Relaxed point defects in AlTe (C2/m)

Each is one defect in a periodic cell, named by the atoms that it adds and removes. Nearby atoms may have rearranged, and its site needn't be the most stable one. Unless it was free, the lattice is the bulk crystal's, which may come from another functional.

Sb in place of one Te atom (Al24SbTe23, charge +1), relaxed in r2SCAN+rVV10:
48
Lattice="-8.9974 6.1389 -0.0224 -3.0627 4.0926 10.2562 8.9974 10.2316 0.0224" pbc="T T T"
Te 2.621 14.274 0.448
Te -6.393 8.227 0.475
Te 2.623 10.192 0.54
Te 2.613 6.134 0.572
Al -8.045 6.131 0.817
Al 0.899 12.237 0.836
Al 0.874 4.116 0.899
Al 0.878 8.17 0.887
Al 3.543 14.214 2.939
Al -5.486 8.216 2.979
Al 3.426 10.149 3.096
Al -5.554 12.255 3.094
Te -0.278 8.158 3.348
Te -3.81 10.249 3.349
Te -0.184 12.293 3.325
Te -3.837 14.28 3.348
Te -0.159 16.369 3.301
Te -0.258 4.097 3.359
Sb -3.984 6.099 3.416
Te 5.168 12.158 3.363
Al -7.752 8.207 4.221
Al 1.279 14.337 4.23
Al 1.194 6.141 4.323
Al 1.185 10.209 4.313
Al -4.101 6.138 6.032
Al -4.264 10.268 5.973
Al 4.747 12.258 5.986
Al -4.293 14.327 5.97
Te -8.132 8.205 6.839
Te 0.884 14.388 6.839
Te 0.728 6.182 6.929
Te 0.739 10.281 6.926
Te -2.826 16.354 6.942
Te -2.787 4.037 6.991
Te -2.829 8.249 7.023
Te -2.838 12.311 6.969
Al -6.513 10.314 7.15
Al -6.429 6.183 7.179
Al 2.444 8.223 7.167
Al 2.503 12.274 7.165
Al -4.047 8.231 9.444
Al -4.033 12.297 9.406
Al 4.999 14.302 9.433
Al -4.025 16.36 9.376
Te -5.72 6.137 9.73
Te -5.779 10.268 9.73
Te 3.26 12.277 9.727
Te -5.763 14.338 9.698

Sb in place of one Te atom (Al24SbTe23, atomic moments summing to 0.5 μB), relaxed in r2SCAN+rVV10:
48
Lattice="-8.9974 6.1389 -0.0224 -3.0627 4.0926 10.2562 8.9974 10.2316 0.0224" pbc="T T T"
Te -6.39 8.207 0.506
Te 2.623 14.291 0.504
Te 2.612 6.131 0.577
Te 2.626 10.21 0.56
Al -8.067 6.13 0.837
Al 0.88 4.095 0.893
Al 0.889 8.178 0.882
Al 0.903 12.262 0.858
Al -5.455 8.141 3.027
Al 3.555 14.302 3.023
Al 3.448 10.186 3.113
Al -5.548 12.251 3.101
Sb -3.787 6.106 3.304
Te -0.25 8.174 3.343
Te -3.812 10.243 3.333
Te 5.183 12.189 3.35
Te -0.195 12.294 3.335
Te -3.835 14.288 3.338
Te -0.166 16.368 3.329
Te -0.225 4.079 3.363
Al 1.202 6.14 4.322
Al -7.714 8.192 4.252
Al 1.203 10.224 4.311
Al 1.294 14.327 4.261
Al -4.192 6.14 5.91
Al -4.284 10.246 5.948
Al 4.725 12.275 5.966
Al -4.302 14.327 5.957
Te 0.721 6.177 6.931
Te -8.188 8.202 6.87
Te 0.737 10.273 6.927
Te -2.853 12.296 6.94
Te 0.826 14.375 6.877
Te -2.849 16.364 6.93
Te -2.832 4.069 6.962
Te -2.853 8.221 6.976
Al -6.448 6.175 7.131
Al -6.534 10.284 7.126
Al 2.442 8.213 7.158
Al 2.483 12.289 7.154
Al -4.025 8.211 9.406
Al -4.016 12.286 9.386
Al 5.001 14.32 9.416
Al -4.01 16.368 9.377
Te -5.724 6.143 9.698
Te -5.756 10.256 9.691
Te 3.267 12.28 9.714
Te -5.743 14.332 9.686

Sb in place of one Te atom (Al60SbTe59, charge -1), relaxed in r2SCAN+rVV10:
120
Lattice="-5.9347 10.2316 -10.2786 -5.9347 -10.2316 -10.2786 -17.9948 0 -0.0448" pbc="T T T"
Te -18.231 -0.005 -19.997
Al -29.001 -0.007 -19.597
Al -17.375 -0.005 -17.459
Al -26.468 -2.058 -17.439
Al -26.47 2.043 -17.439
Te -15.681 -2.063 -17.259
Te -24.734 -0.005 -17.264
Te -15.677 2.054 -17.261
Te -21.059 -2.048 -17.233
Sb -12.281 -0.007 -17.206
Te -21.054 2.039 -17.234
Al -19.637 -4.102 -16.254
Al -10.745 -1.938 -16.256
Al -19.614 -0.005 -16.258
Al -10.749 1.929 -16.257
Al -19.634 4.096 -16.254
Al -25.173 -4.092 -14.655
Al -25.198 -0.002 -14.655
Al -25.174 4.09 -14.653
Al -16.158 -2.046 -14.643
Al -16.158 2.043 -14.646
Te -23.736 -6.136 -13.677
Te -14.735 -4.096 -13.653
Te -23.748 -2.04 -13.667
Te -14.726 0 -13.659
Te -23.749 2.039 -13.667
Te -14.735 4.094 -13.654
Te -23.734 6.135 -13.675
Te -11.106 -6.146 -13.614
Te -20.111 -4.095 -13.634
Te -11.114 -2.067 -13.593
Te -20.105 -0.002 -13.641
Te -11.118 2.063 -13.594
Te -20.111 4.089 -13.635
Te -11.106 6.141 -13.612
Al -18.402 -6.14 -13.428
Al -9.407 -4.082 -13.405
Al -18.395 -2.048 -13.442
Al -9.439 0.002 -13.41
Al -18.395 2.047 -13.442
Al -9.409 4.08 -13.404
Al -18.402 6.139 -13.43
Al -15.847 -8.188 -11.189
Al -6.838 -6.151 -11.159
Al -15.845 -4.094 -11.194
Al -6.856 -2.047 -11.162
Al -15.842 0.001 -11.204
Al -6.854 2.048 -11.161
Al -15.844 4.092 -11.196
Al -6.836 6.148 -11.158
Al -15.846 8.185 -11.189
Te -8.548 -8.203 -10.874
Te -17.563 -6.139 -10.886
Te -8.556 -4.105 -10.86
Te -17.562 -2.045 -10.899
Te -8.57 0.002 -10.866
Te -17.563 2.046 -10.899
Te -8.557 4.103 -10.859
Te -17.563 6.137 -10.889
Te -8.546 8.201 -10.873
Te -21.303 -8.2 -9.729
Te -12.302 -6.14 -9.716
Te -21.302 -4.104 -9.736
Te -12.3 -2.051 -9.712
Te -21.304 -0.007 -9.738
Te -12.299 2.04 -9.713
Te -21.299 4.091 -9.736
Te -12.304 6.13 -9.716
Te -21.3 8.188 -9.73
Al -14.014 -8.19 -9.415
Al -23.012 -6.165 -9.423
Al -14.019 -4.095 -9.413
Al -23.017 -2.059 -9.437
Al -14.019 -0.004 -9.418
Al -23.015 2.048 -9.436
Al -14.019 4.084 -9.415
Al -23.008 6.154 -9.423
Al -14.015 8.181 -9.414
Al -11.465 -6.149 -7.173
Al -20.46 -4.104 -7.195
Al -11.463 -2.054 -7.172
Al -20.449 -0.008 -7.2
Al -11.465 2.043 -7.172
Al -20.455 4.093 -7.195
Al -11.468 6.135 -7.173
Te -18.767 -6.152 -6.987
Te -15.136 -4.093 -6.956
Te -9.755 -4.097 -6.973
Te -18.746 -2.056 -7
Te -15.126 -0.005 -6.956
Te -9.756 -0.003 -6.968
Te -18.746 2.045 -7
Te -15.137 4.084 -6.958
Te -9.755 4.089 -6.971
Te -18.76 6.145 -6.988
Te -6.13 -6.128 -6.93
Te -6.121 -2.044 -6.927
Te -6.121 2.034 -6.928
Te -6.124 6.116 -6.929
Al -4.703 -4.106 -5.955
Al -13.697 -2.051 -5.97
Al -4.689 -0.004 -5.951
Al -13.699 2.044 -5.971
Al -4.699 4.096 -5.956
Al -10.234 -4.095 -4.356
Al -19.22 -2.045 -4.38
Al -10.238 -0.002 -4.352
Al -19.218 2.038 -4.379
Al -10.234 4.091 -4.354
Te -14.179 -2.05 -3.352
Te -8.804 -2.046 -3.372
Te -17.776 -0.004 -3.426
Te -14.179 2.045 -3.352
Te -8.804 2.045 -3.371
Te -5.162 -0.002 -3.332
Al -3.455 -2.051 -3.124
Al -12.471 -0.001 -3.146
Al -3.455 2.05 -3.125
Al -0.84 -0.001 -0.882
Te -11.63 -0.002 -0.606
